Relaxed structures from a DFT study of these cases:
- the reaction O-H* + Ru(EtCp)2 → O-Ru(EtCp)* + EtCpH (Ru(EtCp)2 = bis(ethylcyclopentadienyl)ruthenium) on wurtzite CoO(0001) with 5.7 bridging OH per nm² (a model of cobalt's native oxide)
- the reaction Ru(EtCp)2 → Ru(EtCp)* + EtCp* (Ru(EtCp)2 = bis(ethylcyclopentadienyl)ruthenium) on wurtzite CoO(0001) with 5.7 bridging OH per nm² (a model of cobalt's native oxide)
- bis(ethylcyclopentadienyl)ruthenium adsorbed on wurtzite CoO(0001) with 5.7 bridging OH per nm² (a model of cobalt's native oxide)
- the reaction Ru(EtCp)2 → C14H17Ru* + H* (by C-H scission, and then H2O leaves to the gas, taking the surface's OH with it; Ru(EtCp)2 = bis(ethylcyclopentadienyl)ruthenium) on wurtzite CoO(0001) with 5.7 bridging OH per nm² (a model of cobalt's native oxide)

They can include metastable forms and reference structures, such as a clean host or a free molecule. Learned potentials proposed many of the starting structures, and made any amorphous part.

A slab (C14Co48H34O56Ru), relaxed in r2SCAN+rVV10 with the first 40 atoms held:
153
Lattice="12.7368 0 0 -6.3684 11.0304 0 0 0 30" pbc="T T F"
H 1.754 0.906 6.001
H 8.122 0.905 6.001
H 0.161 3.662 6
H 6.529 3.664 6.001
H -1.429 6.42 6.001
H 4.937 6.42 6.001
H -3.023 9.176 6.001
H 3.343 9.178 6.001
O 1.616 0.842 6.953
O 7.983 0.842 6.953
O 4.662 0.851 7.036
O 11.029 0.853 7.035
O 0.023 3.598 6.952
O 3.07 3.609 7.035
O 6.391 3.6 6.953
O 9.437 3.61 7.036
O -1.568 6.356 6.953
O 1.477 6.366 7.036
O 4.799 6.357 6.953
O 7.845 6.368 7.035
O -3.161 9.113 6.953
O -0.115 9.124 7.035
O 3.206 9.114 6.953
O 6.253 9.126 7.036
Co -0.131 1.685 7.573
Co 6.238 1.686 7.574
Co -1.722 4.443 7.574
Co 4.645 4.444 7.574
Co -3.314 7.199 7.574
Co 3.053 7.201 7.574
Co -4.906 9.958 7.574
Co 1.46 9.959 7.574
Co 3.228 1.888 7.74
Co 9.595 1.89 7.74
Co 1.635 4.645 7.739
Co 8.002 4.647 7.74
Co 0.044 7.403 7.741
Co 6.411 7.405 7.74
Co -1.55 10.16 7.74
Co 4.818 10.162 7.739
O -0.048 1.835 9.513
O 6.345 1.788 9.513
O 4.752 4.545 9.512
O -1.651 4.612 9.514
O 3.167 7.31 9.51
O -3.241 7.365 9.518
O -4.829 10.117 9.517
O 1.564 10.06 9.515
O 3.235 1.842 9.702
O 9.558 1.907 9.705
O 1.648 4.602 9.697
O 7.962 4.66 9.704
O 0.049 7.367 9.702
O 6.373 7.419 9.705
O -1.54 10.114 9.706
O 4.782 10.174 9.704
Co 1.57 0.939 10.129
Co 7.948 0.875 10.124
Co 6.352 3.63 10.129
Co -0.026 3.697 10.086
Co 4.764 6.389 10.125
Co -1.621 6.468 10.123
Co -3.212 9.218 10.128
Co 3.168 9.153 10.131
Co 4.809 0.919 10.422
Co 11.138 0.986 10.395
Co 3.219 3.675 10.418
Co 9.542 3.748 10.395
Co 1.627 6.441 10.405
Co 7.952 6.502 10.398
Co 0.032 9.194 10.433
Co 6.361 9.26 10.396
O 8.021 0.687 12.03
O 1.553 0.892 12.049
O 6.426 3.434 12.035
O -0.063 3.624 12
O 4.837 6.193 12.03
O -1.641 6.446 12.045
O 3.246 8.955 12.038
O -3.24 9.179 12.05
O 4.817 0.894 12.397
O 11.08 1.033 12.402
O 3.225 3.646 12.393
O 9.487 3.796 12.405
O 1.639 6.413 12.372
O 7.896 6.548 12.408
O 0.05 9.172 12.414
O 6.305 9.303 12.407
Co -1.533 4.655 12.693
Co 6.53 1.682 12.836
Co 0.053 1.877 12.752
Co 4.935 4.439 12.833
Co 3.347 7.196 12.824
Co -3.145 7.416 12.767
Co 1.764 9.968 12.841
Co -4.732 10.162 12.775
Co 9.357 1.88 12.884
Co 7.758 4.634 12.88
Co 6.171 7.392 12.88
Co 4.585 10.155 12.88
Co 1.478 4.515 12.98
Co -1.688 10.044 13.04
Co 3.083 1.77 13.055
Co -0.087 7.284 13.056
O -0.16 5.39 14.037
O 1.395 2.648 14.092
O -1.784 8.178 14.103
O -3.359 10.928 14.108
O 7.918 1.955 14.262
O 6.316 4.729 14.267
O 4.727 7.477 14.262
O 3.156 10.255 14.267
H -1.349 3.06 14.737
H 6.16 5.504 14.819
H 4.577 8.247 14.823
H 3.025 11.028 14.829
H 7.785 2.702 14.856
H 1.175 2.746 15.027
H -0.223 5.141 14.972
H -2.449 5.569 15.109
H -1.923 8.193 15.054
H -3.485 10.938 15.06
H 1.949 7.445 15.386
H 8.76 4.802 15.481
H 1.956 4.942 15.67
C -1.555 3.025 15.8
H 1.113 8.933 15.825
C 9.694 5.163 15.938
H -0.42 6.998 16.035
C 1.474 7.979 16.215
H -0.561 1.119 16.422
H -3.85 7.11 16.409
C 10.417 3.993 16.528
C -1.134 1.994 16.692
C 1.592 4.863 16.685
C 0.333 7.158 16.812
C -3.374 6.273 16.925
H 2.251 8.187 16.954
H 2.513 2.946 17.38
Ru -0.272 3.894 17.352
C 0.789 5.838 17.363
H -2.471 6.635 17.421
C 1.9 3.808 17.596
H -0.158 7.718 17.613
H 8.67 5.929 17.697
C 10.383 3.548 17.89
C 11.107 2.32 17.989
H 9.889 4.052 18.706
C 0.606 5.365 18.701
C 1.29 4.119 18.847
H 11.253 1.742 18.889
H 0.051 5.879 19.472
H 1.339 3.522 19.745

A slab (C14Co48H34O56Ru), relaxed in r2SCAN+rVV10 with the first 40 atoms held:
153
Lattice="12.7368 0 0 -6.3684 11.0304 0 0 0 30" pbc="T T F"
H 1.754 0.906 6.001
H 8.122 0.905 6.001
H 0.161 3.662 6
H 6.529 3.664 6.001
H -1.429 6.42 6.001
H 4.937 6.42 6.001
H -3.023 9.176 6.001
H 3.343 9.178 6.001
O 1.616 0.842 6.953
O 7.983 0.842 6.953
O 4.662 0.851 7.036
O 11.029 0.853 7.035
O 0.023 3.598 6.952
O 3.07 3.609 7.035
O 6.391 3.6 6.953
O 9.437 3.61 7.036
O -1.568 6.356 6.953
O 1.477 6.366 7.036
O 4.799 6.357 6.953
O 7.845 6.368 7.035
O -3.161 9.113 6.953
O -0.115 9.124 7.035
O 3.206 9.114 6.953
O 6.253 9.126 7.036
Co -0.131 1.685 7.573
Co 6.238 1.686 7.574
Co -1.722 4.443 7.574
Co 4.645 4.444 7.574
Co -3.314 7.199 7.574
Co 3.053 7.201 7.574
Co -4.906 9.958 7.574
Co 1.46 9.959 7.574
Co 3.228 1.888 7.74
Co 9.595 1.89 7.74
Co 1.635 4.645 7.739
Co 8.002 4.647 7.74
Co 0.044 7.403 7.741
Co 6.411 7.405 7.74
Co -1.55 10.16 7.74
Co 4.818 10.162 7.739
O 6.349 1.778 9.515
O -0.084 1.899 9.512
O 4.759 4.535 9.514
O -1.676 4.663 9.51
O 3.171 7.297 9.513
O -3.268 7.42 9.51
O 1.574 10.055 9.514
O -4.86 10.176 9.513
O 3.244 1.793 9.705
O 9.542 1.92 9.704
O 1.659 4.552 9.702
O 7.954 4.682 9.701
O 0.062 7.314 9.703
O 6.356 7.436 9.701
O -1.527 10.072 9.704
O 4.766 10.198 9.702
Co 7.953 0.87 10.139
Co 1.516 0.992 10.142
Co 6.365 3.627 10.13
Co -0.073 3.748 10.122
Co 4.771 6.381 10.135
Co -1.666 6.51 10.133
Co 3.178 9.145 10.132
Co -3.256 9.268 10.129
Co 4.831 0.877 10.401
Co 11.128 1.014 10.4
Co 3.243 3.629 10.396
Co 9.538 3.769 10.39
Co 1.65 6.392 10.384
Co 7.944 6.53 10.389
Co 0.058 9.151 10.396
Co 6.35 9.284 10.39
O 8.046 0.669 12.042
O 6.472 3.429 12.03
O -0.163 3.847 12.034
O 4.863 6.179 12.039
O -1.752 6.615 12.047
O 3.267 8.945 12.034
O -3.336 9.369 12.044
O 1.421 1.091 12.059
O 4.897 0.792 12.401
O 11.086 1.079 12.4
O 3.318 3.536 12.394
O 9.508 3.828 12.387
O 1.719 6.304 12.381
O 7.908 6.601 12.385
O 0.126 9.061 12.395
O 6.302 9.341 12.388
Co 1.58 4.405 12.84
Co -1.623 4.838 12.839
Co 3.391 7.196 12.838
Co -3.22 7.597 12.845
Co -4.821 10.333 12.833
Co 3.156 1.641 12.894
Co 6.571 1.685 12.851
Co 9.368 1.916 12.879
Co -0.039 2.081 12.862
Co 5 4.432 12.852
Co 7.803 4.683 12.856
Co -0.011 7.163 12.871
Co 6.186 7.422 12.876
Co -1.603 9.923 12.879
Co 1.798 9.953 12.856
Co 4.593 10.19 12.865
O 2.535 0.308 14.224
O 0.923 3.161 14.222
O 6.398 4.75 14.238
O -0.649 5.873 14.235
O -2.232 8.622 14.241
O 7.939 1.987 14.265
O 4.755 7.514 14.259
O 3.176 10.247 14.268
H 7.784 2.752 14.833
H -0.039 5.375 14.792
H -1.648 8.122 14.822
H 4.604 8.298 14.801
H -3.265 10.86 14.838
H 3.04 11.004 14.848
H 1.479 2.811 14.934
H 3.19 4.26 14.903
H 6.253 5.461 14.872
H 4.567 1.969 15.303
H 2.26 6.39 15.254
C 3.719 3.987 15.806
C 4.445 2.775 16.015
H 1.066 0.921 16.212
C 2.039 6.467 16.323
H 1.664 7.476 16.504
H 1.247 5.751 16.558
H 0.003 3.339 16.77
H 4.065 6.894 16.883
C 3.818 4.795 16.982
C 1.189 1.476 17.131
C 3.28 6.18 17.159
C 5 2.822 17.328
C 0.637 2.761 17.427
Ru 2.821 2.897 17.465
H 5.606 2.056 17.788
C 4.61 4.061 17.922
H 3.065 6.347 18.218
C 1.954 1.062 18.262
H 2.498 0.135 18.356
C 1.054 3.15 18.74
H 0.509 5.197 18.728
H 4.875 4.397 18.914
C 1.871 2.09 19.251
C 0.632 4.393 19.459
H -0.362 4.226 19.893
H 2.346 2.07 20.22
H 2.6 4.956 20.16
C 1.591 4.832 20.558
H 1.274 5.779 20.997
H 1.639 4.095 21.362

A slab (C14Co48H34O56Ru), relaxed in r2SCAN+rVV10 with the first 40 atoms held:
153
Lattice="12.7368 0 0 -6.3684 11.0304 0 0 0 30" pbc="T T F"
H 1.754 0.906 6.001
H 8.122 0.905 6.001
H 0.161 3.662 6
H 6.529 3.664 6.001
H -1.429 6.42 6.001
H 4.937 6.42 6.001
H -3.023 9.176 6.001
H 3.343 9.178 6.001
O 1.616 0.842 6.953
O 7.983 0.842 6.953
O 4.662 0.851 7.036
O 11.029 0.853 7.035
O 0.023 3.598 6.952
O 3.07 3.609 7.035
O 6.391 3.6 6.953
O 9.437 3.61 7.036
O -1.568 6.356 6.953
O 1.477 6.366 7.036
O 4.799 6.357 6.953
O 7.845 6.368 7.035
O -3.161 9.113 6.953
O -0.115 9.124 7.035
O 3.206 9.114 6.953
O 6.253 9.126 7.036
Co -0.131 1.685 7.573
Co 6.238 1.686 7.574
Co -1.722 4.443 7.574
Co 4.645 4.444 7.574
Co -3.314 7.199 7.574
Co 3.053 7.201 7.574
Co -4.906 9.958 7.574
Co 1.46 9.959 7.574
Co 3.228 1.888 7.74
Co 9.595 1.89 7.74
Co 1.635 4.645 7.739
Co 8.002 4.647 7.74
Co 0.044 7.403 7.741
Co 6.411 7.405 7.74
Co -1.55 10.16 7.74
Co 4.818 10.162 7.739
O -0.056 1.849 9.515
O 6.346 1.789 9.513
O -1.65 4.61 9.517
O 4.762 4.551 9.509
O 3.162 7.306 9.512
O -3.234 7.363 9.519
O -4.827 10.111 9.515
O 1.568 10.06 9.512
O 3.236 1.845 9.7
O 9.554 1.905 9.707
O 1.641 4.603 9.699
O 7.967 4.66 9.707
O 0.047 7.359 9.704
O 6.375 7.419 9.705
O -1.545 10.111 9.703
O 4.781 10.174 9.705
Co 1.564 0.94 10.101
Co 7.946 0.873 10.126
Co 6.357 3.633 10.129
Co -0.031 3.707 10.114
Co 4.763 6.394 10.125
Co -1.622 6.46 10.135
Co 3.169 9.149 10.13
Co -3.212 9.214 10.136
Co 4.81 0.916 10.414
Co 11.135 0.987 10.395
Co 3.222 3.684 10.404
Co 9.546 3.745 10.4
Co 1.626 6.437 10.416
Co 7.956 6.503 10.395
Co 0.033 9.192 10.421
Co 6.361 9.261 10.395
O 8.017 0.681 12.034
O 1.528 0.881 12.016
O 6.439 3.439 12.036
O -0.062 3.665 12.031
O 4.842 6.203 12.03
O 3.243 8.952 12.036
O -1.648 6.423 12.058
O -3.242 9.171 12.058
O 4.82 0.89 12.388
O 11.075 1.034 12.403
O 3.244 3.662 12.369
O 9.489 3.789 12.412
O 1.636 6.409 12.39
O 7.898 6.551 12.404
O 0.037 9.166 12.396
O 6.294 9.308 12.403
Co 0.048 1.892 12.727
Co 6.528 1.682 12.831
Co 4.949 4.448 12.826
Co -1.545 4.655 12.765
Co 3.349 7.198 12.837
Co -3.139 7.409 12.779
Co 1.75 9.954 12.832
Co -4.742 10.161 12.767
Co 9.351 1.875 12.882
Co 7.771 4.641 12.88
Co 6.176 7.399 12.879
Co 4.574 10.153 12.887
Co 3.076 1.765 12.993
Co 1.502 4.525 13.019
Co -0.092 7.285 13.045
Co -1.693 10.043 13.047
O 1.431 2.663 14.024
O -0.166 5.41 14.096
O -1.764 8.177 14.107
O -3.379 10.926 14.088
O 7.906 1.967 14.272
O 6.328 4.734 14.266
O 4.737 7.476 14.261
O 3.129 10.232 14.263
H 7.762 2.751 14.816
H 6.178 5.515 14.812
H 4.597 8.235 14.84
H 2.982 10.984 14.847
H 1.381 2.598 14.992
H -0.953 2.777 14.982
H -0.286 5.358 15.048
H -3.494 11.015 15.038
H 3.954 2.241 15.126
H -1.881 8.178 15.06
H 0.594 0.522 15.238
H 10.39 1.895 15.57
H 5.715 0.646 15.731
H 2.327 4.385 15.827
C 11.243 2.507 15.897
H 10.138 4.365 15.853
H 5.22 3.091 15.961
C 4.432 2.342 16.111
C 0.363 0.714 16.279
C 5.057 1.017 16.52
C -2.023 3.768 16.566
H 4.291 0.263 16.723
C -0.598 1.667 16.752
C 2.471 3.919 16.792
H -1.198 4.376 16.948
C 3.427 2.889 17.074
C 0.925 0.033 17.398
H 5.659 1.126 17.424
H 10.059 3.534 17.408
H -4.705 10.276 17.361
Ru 1.386 2.169 17.587
C 1.806 4.271 18.003
H 1.047 5.03 18.117
C -0.617 1.563 18.18
C 3.332 2.605 18.473
C 0.318 0.558 18.578
H -1.235 2.145 18.846
H 3.918 1.872 19.007
C 2.339 3.456 19.047
H 0.528 0.253 19.591
H 2.043 3.478 20.085

A slab (C14Co48H34O56Ru), relaxed in r2SCAN+rVV10 with the first 40 atoms held:
153
Lattice="12.7368 0 0 -6.3684 11.0304 0 0 0 30" pbc="T T F"
H 1.754 0.906 6.001
H 8.122 0.905 6.001
H 0.161 3.662 6
H 6.529 3.664 6.001
H -1.429 6.42 6.001
H 4.937 6.42 6.001
H -3.023 9.176 6.001
H 3.343 9.178 6.001
O 1.616 0.842 6.953
O 7.983 0.842 6.953
O 4.662 0.851 7.036
O 11.029 0.853 7.035
O 0.023 3.598 6.952
O 3.07 3.609 7.035
O 6.391 3.6 6.953
O 9.437 3.61 7.036
O -1.568 6.356 6.953
O 1.477 6.366 7.036
O 4.799 6.357 6.953
O 7.845 6.368 7.035
O -3.161 9.113 6.953
O -0.115 9.124 7.035
O 3.206 9.114 6.953
O 6.253 9.126 7.036
Co -0.131 1.685 7.573
Co 6.238 1.686 7.574
Co -1.722 4.443 7.574
Co 4.645 4.444 7.574
Co -3.314 7.199 7.574
Co 3.053 7.201 7.574
Co -4.906 9.958 7.574
Co 1.46 9.959 7.574
Co 3.228 1.888 7.74
Co 9.595 1.89 7.74
Co 1.635 4.645 7.739
Co 8.002 4.647 7.74
Co 0.044 7.403 7.741
Co 6.411 7.405 7.74
Co -1.55 10.16 7.74
Co 4.818 10.162 7.739
O 6.357 1.784 9.513
O -0.073 1.89 9.508
O 4.759 4.545 9.514
O -1.676 4.646 9.507
O 3.145 7.288 9.52
O -3.266 7.403 9.52
O 1.6 10.062 9.504
O -4.851 10.163 9.518
O 3.246 1.801 9.703
O 9.555 1.92 9.7
O 1.656 4.576 9.704
O 7.945 4.683 9.703
O 0.059 7.305 9.695
O 6.354 7.435 9.707
O -1.531 10.068 9.706
O 4.782 10.192 9.703
Co 7.963 0.874 10.128
Co 1.526 0.982 10.135
Co 6.357 3.632 10.136
Co -0.063 3.743 10.111
Co 4.756 6.391 10.14
Co -1.652 6.491 10.133
Co 3.193 9.135 10.129
Co -3.254 9.251 10.136
Co 4.836 0.883 10.379
Co 11.138 1.008 10.396
Co 3.234 3.645 10.388
Co 9.531 3.767 10.385
Co 1.627 6.404 10.444
Co 7.935 6.525 10.403
Co 0.078 9.142 10.364
Co 6.358 9.279 10.409
O 8.06 0.684 12.03
O 6.431 3.426 12.039
O -0.147 3.814 12.019
O 4.831 6.189 12.046
O -1.736 6.547 12.038
O 3.317 8.941 12.031
O 1.445 1.069 12.051
O -3.327 9.336 12.072
O 0.197 9.075 12.33
O 4.902 0.803 12.385
O 11.096 1.071 12.395
O 3.288 3.557 12.384
O 9.466 3.827 12.379
O 1.644 6.341 12.441
O 7.877 6.585 12.413
O 6.34 9.345 12.415
Co -1.546 9.921 12.744
Co 6.584 1.684 12.847
Co -0.023 2.063 12.844
Co -1.63 4.778 12.819
Co -3.208 7.534 12.779
Co 1.842 9.96 12.817
Co 3.174 1.663 12.863
Co 9.383 1.919 12.867
Co 1.554 4.434 12.872
Co 4.957 4.44 12.85
Co 7.757 4.66 12.883
Co 3.343 7.189 12.856
Co 6.158 7.428 12.885
Co 4.621 10.187 12.88
Co -4.781 10.342 12.871
Co -0.113 7.222 13.103
O -1.79 8.347 14
O 2.542 0.399 14.249
O 0.952 3.105 14.242
O 7.96 1.979 14.259
O 6.325 4.726 14.267
O -0.618 5.646 14.255
O 4.731 7.496 14.271
O 3.185 10.263 14.266
H -0.028 5.061 14.748
H 9.391 0.006 14.819
H 1.555 2.599 14.799
H 6.19 5.482 14.85
H 4.59 8.261 14.841
H 3.112 0.02 14.936
H 7.814 2.72 14.859
H -1.83 8.592 14.939
H -0.05 10.039 14.951
H 1.611 8.36 15.267
H -4.029 8.827 15.345
H 8.537 6.228 15.375
H 4.906 1.254 15.455
H 9.393 4.789 15.931
H -1.841 6.715 15.949
H 0.257 7.403 15.912
C -0.264 10.449 15.928
C 1.235 7.827 16.148
C 5.356 0.605 16.195
C 9.015 5.765 16.245
H 1.924 7.002 16.34
C -3.78 8.944 16.392
C -2.577 6.645 16.752
H -4.756 10.891 16.901
H 8.245 5.613 17.006
C -3.055 7.996 17.189
C 0.217 9.917 17.163
C -4.184 10.034 17.222
Ru -2.002 9.963 17.214
C 1.156 8.765 17.344
H 2.154 9.176 17.543
C 5.368 0.818 17.605
H -2.073 6.161 17.594
H 4.893 1.635 18.128
H 0.872 8.209 18.243
C -0.253 10.786 18.2
C -3.013 8.524 18.516
C -3.705 9.774 18.541
H -0.058 10.661 19.255
H -2.538 8.044 19.359
H -3.843 10.408 19.403

A slab (C14Co48H34O56Ru), relaxed in r2SCAN+rVV10 with the first 40 atoms held:
153
Lattice="12.7368 0 0 -6.3684 11.0304 0 0 0 30" pbc="T T F"
H 1.754 0.906 6.001
H 8.122 0.905 6.001
H 0.161 3.662 6
H 6.529 3.664 6.001
H -1.429 6.42 6.001
H 4.937 6.42 6.001
H -3.023 9.176 6.001
H 3.343 9.178 6.001
O 1.616 0.842 6.953
O 7.983 0.842 6.953
O 4.662 0.851 7.036
O 11.029 0.853 7.035
O 0.023 3.598 6.952
O 3.07 3.609 7.035
O 6.391 3.6 6.953
O 9.437 3.61 7.036
O -1.568 6.356 6.953
O 1.477 6.366 7.036
O 4.799 6.357 6.953
O 7.845 6.368 7.035
O -3.161 9.113 6.953
O -0.115 9.124 7.035
O 3.206 9.114 6.953
O 6.253 9.126 7.036
Co -0.131 1.685 7.573
Co 6.238 1.686 7.574
Co -1.722 4.443 7.574
Co 4.645 4.444 7.574
Co -3.314 7.199 7.574
Co 3.053 7.201 7.574
Co -4.906 9.958 7.574
Co 1.46 9.959 7.574
Co 3.228 1.888 7.74
Co 9.595 1.89 7.74
Co 1.635 4.645 7.739
Co 8.002 4.647 7.74
Co 0.044 7.403 7.741
Co 6.411 7.405 7.74
Co -1.55 10.16 7.74
Co 4.818 10.162 7.739
O 6.355 1.783 9.512
O -0.083 1.895 9.511
O 4.76 4.537 9.512
O -1.677 4.661 9.513
O 3.169 7.297 9.512
O -3.271 7.414 9.516
O 1.575 10.056 9.513
O -4.863 10.17 9.513
O 3.244 1.791 9.701
O 9.541 1.922 9.703
O 1.656 4.548 9.699
O 7.954 4.686 9.702
O 0.057 7.306 9.703
O 6.361 7.437 9.704
O -1.528 10.067 9.702
O 4.77 10.192 9.702
Co 7.954 0.87 10.142
Co 1.517 0.986 10.137
Co 6.368 3.631 10.132
Co -0.073 3.744 10.121
Co 4.773 6.385 10.131
Co -1.67 6.506 10.144
Co 3.178 9.144 10.131
Co -3.259 9.262 10.131
Co 4.837 0.878 10.386
Co 11.126 1.009 10.395
Co 3.244 3.629 10.387
Co 9.533 3.771 10.395
Co 1.649 6.389 10.381
Co 7.942 6.528 10.412
Co 0.059 9.145 10.388
Co 6.351 9.28 10.403
O 8.044 0.665 12.046
O 6.463 3.433 12.029
O -0.153 3.836 12.035
O 4.856 6.182 12.033
O 3.272 8.942 12.032
O -3.336 9.384 12.048
O 1.427 1.093 12.054
O -1.753 6.61 12.064
O 4.915 0.803 12.385
O 11.085 1.069 12.395
O 3.309 3.533 12.383
O 9.493 3.827 12.393
O 1.723 6.286 12.374
O 7.911 6.598 12.412
O 0.143 9.046 12.387
O 6.313 9.337 12.401
Co -0.044 2.071 12.849
Co 4.975 4.436 12.843
Co -1.627 4.814 12.822
Co 3.379 7.192 12.841
Co -3.213 7.615 12.85
Co -1.577 9.935 12.838
Co -4.817 10.349 12.849
Co 3.176 1.635 12.864
Co 6.584 1.699 12.86
Co 9.371 1.914 12.875
Co 1.586 4.391 12.86
Co 7.785 4.676 12.902
Co -0.001 7.145 12.866
Co 6.178 7.41 12.893
Co 1.805 9.948 12.854
Co 4.598 10.181 12.87
O 2.541 0.353 14.244
O 0.941 3.111 14.24
O 6.337 4.699 14.241
O -0.602 5.808 14.21
O -2.199 8.689 14.233
O 7.96 1.989 14.272
O 4.726 7.512 14.257
O 3.178 10.25 14.27
H 1.527 2.617 14.824
H 7.837 2.758 14.844
H -0.014 5.289 14.772
H -1.583 8.266 14.841
H 4.576 8.291 14.806
H -3.22 10.884 14.801
H 3.037 11.017 14.836
H 6.27 5.369 14.93
H 7.304 8.129 14.887
H -2.728 6.392 15.092
C 9.228 5.986 15.72
C 7.722 8.107 15.91
H -4.103 8.708 15.853
H 9.943 3.885 16.019
C 9.209 4.65 16.229
C 8.093 6.694 16.237
H -0.491 7.192 16.204
H 0.342 8.762 16.235
H 6.503 9.767 16.558
H 5.767 8.187 16.847
C -0.074 7.964 16.857
C 6.711 8.737 16.853
C 8.059 4.518 17.066
C 7.37 5.772 17.069
H -1.878 9.083 17.254
H 0.758 7.513 17.401
H 7.755 3.628 17.596
H 6.461 5.988 17.61
C -1.132 8.505 17.81
Ru -3.371 6.057 17.89
H 7.088 8.741 17.878
H -0.529 5.636 18.428
H -0.663 9.211 18.506
C -1.837 7.449 18.604
C -1.409 6.102 18.844
C -3.046 7.642 19.346
H -3.614 8.56 19.382
C -2.345 5.478 19.725
C -3.359 6.432 20.037
H -2.293 4.464 20.09
H 8.529 6.269 20.682

A slab (C14Co48H34O56Ru, net moment 2 μB), relaxed in r2SCAN+rVV10 with the first 40 atoms held:
153
Lattice="12.7368 0 0 -6.3684 11.0304 0 0 0 30" pbc="T T F"
H 1.754 0.906 6.001
H 8.122 0.905 6.001
H 0.161 3.662 6
H 6.529 3.664 6.001
H -1.429 6.42 6.001
H 4.937 6.42 6.001
H -3.023 9.176 6.001
H 3.343 9.178 6.001
O 1.616 0.842 6.953
O 7.983 0.842 6.953
O 4.662 0.851 7.036
O 11.029 0.853 7.035
O 0.023 3.598 6.952
O 3.07 3.609 7.035
O 6.391 3.6 6.953
O 9.437 3.61 7.036
O -1.568 6.356 6.953
O 1.477 6.366 7.036
O 4.799 6.357 6.953
O 7.845 6.368 7.035
O -3.161 9.113 6.953
O -0.115 9.124 7.035
O 3.206 9.114 6.953
O 6.253 9.126 7.036
Co -0.131 1.685 7.573
Co 6.238 1.686 7.574
Co -1.722 4.443 7.574
Co 4.645 4.444 7.574
Co -3.314 7.199 7.574
Co 3.053 7.201 7.574
Co -4.906 9.958 7.574
Co 1.46 9.959 7.574
Co 3.228 1.888 7.74
Co 9.595 1.89 7.74
Co 1.635 4.645 7.739
Co 8.002 4.647 7.74
Co 0.044 7.403 7.741
Co 6.411 7.405 7.74
Co -1.55 10.16 7.74
Co 4.818 10.162 7.739
O 6.37 1.785 9.507
O -0.081 1.888 9.51
O 4.758 4.538 9.514
O -1.674 4.642 9.506
O 3.143 7.288 9.521
O -3.265 7.419 9.523
O 1.578 10.047 9.511
O -4.841 10.152 9.523
O 3.241 1.804 9.698
O 9.555 1.915 9.701
O 1.653 4.574 9.707
O 7.946 4.677 9.703
O 0.061 7.325 9.701
O 6.345 7.431 9.704
O -1.535 10.052 9.692
O 4.773 10.188 9.705
Co 7.967 0.861 10.124
Co 1.522 0.98 10.121
Co 6.357 3.628 10.14
Co -0.064 3.74 10.121
Co 4.75 6.384 10.136
Co -1.647 6.493 10.117
Co 3.179 9.135 10.136
Co -3.244 9.259 10.179
Co 4.839 0.87 10.34
Co 11.134 1.003 10.403
Co 3.233 3.643 10.393
Co 9.535 3.762 10.384
Co 1.621 6.406 10.441
Co 7.935 6.524 10.383
Co 0.06 9.155 10.415
Co 6.355 9.276 10.397
O 8.072 0.66 12.027
O 1.439 1.077 12.036
O 6.425 3.392 12.042
O -0.146 3.807 12.031
O 4.823 6.174 12.04
O -1.733 6.523 12.019
O 3.293 8.934 12.039
O -3.328 9.362 12.127
O 4.906 0.713 12.315
O 11.091 1.064 12.405
O 3.299 3.521 12.389
O 9.469 3.811 12.379
O 1.636 6.322 12.439
O 7.871 6.575 12.39
O 0.181 9.087 12.39
O 6.319 9.331 12.403
Co -3.214 7.521 12.727
Co 3.194 1.607 12.829
Co 6.57 1.628 12.819
Co 4.962 4.426 12.848
Co -1.631 4.771 12.832
Co 3.335 7.176 12.847
Co -1.561 9.865 12.79
Co 9.371 1.906 12.876
Co -0.028 2.055 12.855
Co 1.567 4.411 12.87
Co 7.758 4.647 12.86
Co 6.15 7.412 12.877
Co 1.83 9.953 12.864
Co 4.606 10.177 12.88
Co -4.825 10.349 12.85
Co -0.121 7.196 13.113
O -1.768 8.287 13.947
O 2.536 0.363 14.225
O 7.918 1.964 14.248
O 0.964 3.091 14.246
O 6.344 4.747 14.252
O -0.641 5.648 14.285
O 4.722 7.485 14.262
O 3.195 10.235 14.288
H 1.582 2.593 14.793
H 7.756 2.716 14.829
H -0.051 5.061 14.774
H 6.213 5.513 14.823
H 4.562 8.254 14.821
H -1.847 8.507 14.891
H -3.308 10.923 14.889
H 3.056 10.997 14.862
H 5.08 0.154 15.003
H 4.516 2.587 15.193
H -4.535 8.81 15.245
H 0.691 0.1 15.554
H 5.902 9.818 15.807
H -2.769 6.878 15.935
H 0.253 9.23 16.006
H 3.635 3.792 16.135
C -1.202 10.932 16.053
C 4.295 2.925 16.212
C -4.185 8.599 16.248
C 6.359 10.697 16.271
H 11.934 0.394 16.454
H 2.705 1.515 16.556
H 5.24 3.25 16.649
C -3.252 7.574 16.608
C -0.364 9.905 16.583
C 3.652 1.802 17.025
C 4.547 0.603 17.139
Ru -2.428 9.516 17.216
C -4.616 9.272 17.436
C -5.68 10.323 17.573
H 1.115 0.189 18.035
H 3.406 2.156 18.03
C -3.097 7.611 18.025
C -0.453 9.965 18.005
H 6.313 9.948 18.285
C -1.345 11.029 18.344
C -3.925 8.658 18.53
H -2.462 6.963 18.608
H 0.067 9.324 18.701
H 4.746 0.3 19.343
H -4.033 8.937 19.569
